Relaxed point defects in Na3LiMo4W2Se8 (P-1)

Each is one defect in a periodic cell, named by the atoms that it adds and removes. Nearby atoms may have rearranged, and its site needn't be the most stable one. Unless it was free, the lattice is the bulk crystal's, which may come from another functional.

One Se vacancy (Li4Mo16Na12Se31W8), relaxed in r2SCAN:
71
Lattice="6.0486 -6.069 7.4323 -6.0068 7.9197 7.4543 -13.9547 1.8467 14.8967" pbc="T T T"
Se -2.242 2.507 2.959
Li -3.391 0.476 3.809
Se -1.057 -0.248 5.211
Se -4.813 2.003 5.642
Na -0.101 0.924 7.508
Na 2.542 -4.315 7.987
Na -3.506 2.78 7.97
Se 1.127 -1.65 8.395
Se -4.807 5.391 8.454
Se -2.163 -0.199 9.279
Mo -1.056 -2.589 9.447
Mo -7.023 4.454 9.419
Se -5.849 2.11 9.702
Se -9.22 3.441 10.294
Se -2.218 3.407 10.393
Mo 0.091 -0.443 10.541
Mo -5.899 6.578 10.578
W 1.216 -2.781 10.801
W -4.799 4.231 10.84
Li -10.394 1.396 11.17
Li -3.496 1.382 11.161
W -8.153 5.54 11.512
W -2.133 -1.472 11.551
Mo -1.008 -3.819 11.81
Mo -7.062 3.197 11.774
Se -4.707 -0.639 12.002
Se -8.104 0.729 12.62
Se -1.05 0.659 12.641
Mo 0.126 -1.674 12.911
Mo -5.928 5.321 12.935
Se -11.774 2.929 13.064
Se -4.836 2.929 13.094
Se -2.074 -2.617 13.944
Se -8.143 4.39 13.904
Na -3.406 0.019 14.397
Na -9.486 7.024 14.369
Na -13.895 1.844 14.912
Na -6.966 1.845 14.881
Na -12.975 8.82 14.909
Na -10.492 3.752 15.43
Se -5.805 -0.724 15.819
Se -11.829 6.306 15.867
Se -9.103 0.73 16.687
Se -2.067 0.786 16.697
Mo -7.998 -1.659 16.849
Mo -13.989 5.351 16.925
Se -12.805 3.023 17.22
Se -5.866 3.012 17.156
Se -9.242 4.306 17.946
Mo -6.874 0.486 17.977
Mo -12.887 7.509 18.026
W -5.739 -1.852 18.223
Li -10.535 2.175 18.347
W -11.789 5.171 18.372
W -9.098 -0.561 18.961
W -15.127 6.463 18.995
Mo -7.967 -2.902 19.21
Mo -13.933 4.17 19.309
Se -4.685 0.271 19.364
Se -11.677 0.282 19.472
Se -8.048 1.564 20.084
Mo -6.846 -0.756 20.339
Mo -12.889 6.259 20.382
Se -9.032 -1.744 21.339
Se -15.08 5.336 21.41
Na -16.446 7.988 21.791
Na -10.345 0.728 21.903
Na -10.66 4.576 22.497
Se -9.06 1.659 24.16
Se -12.781 3.933 24.553
Se -11.671 1.188 26.824
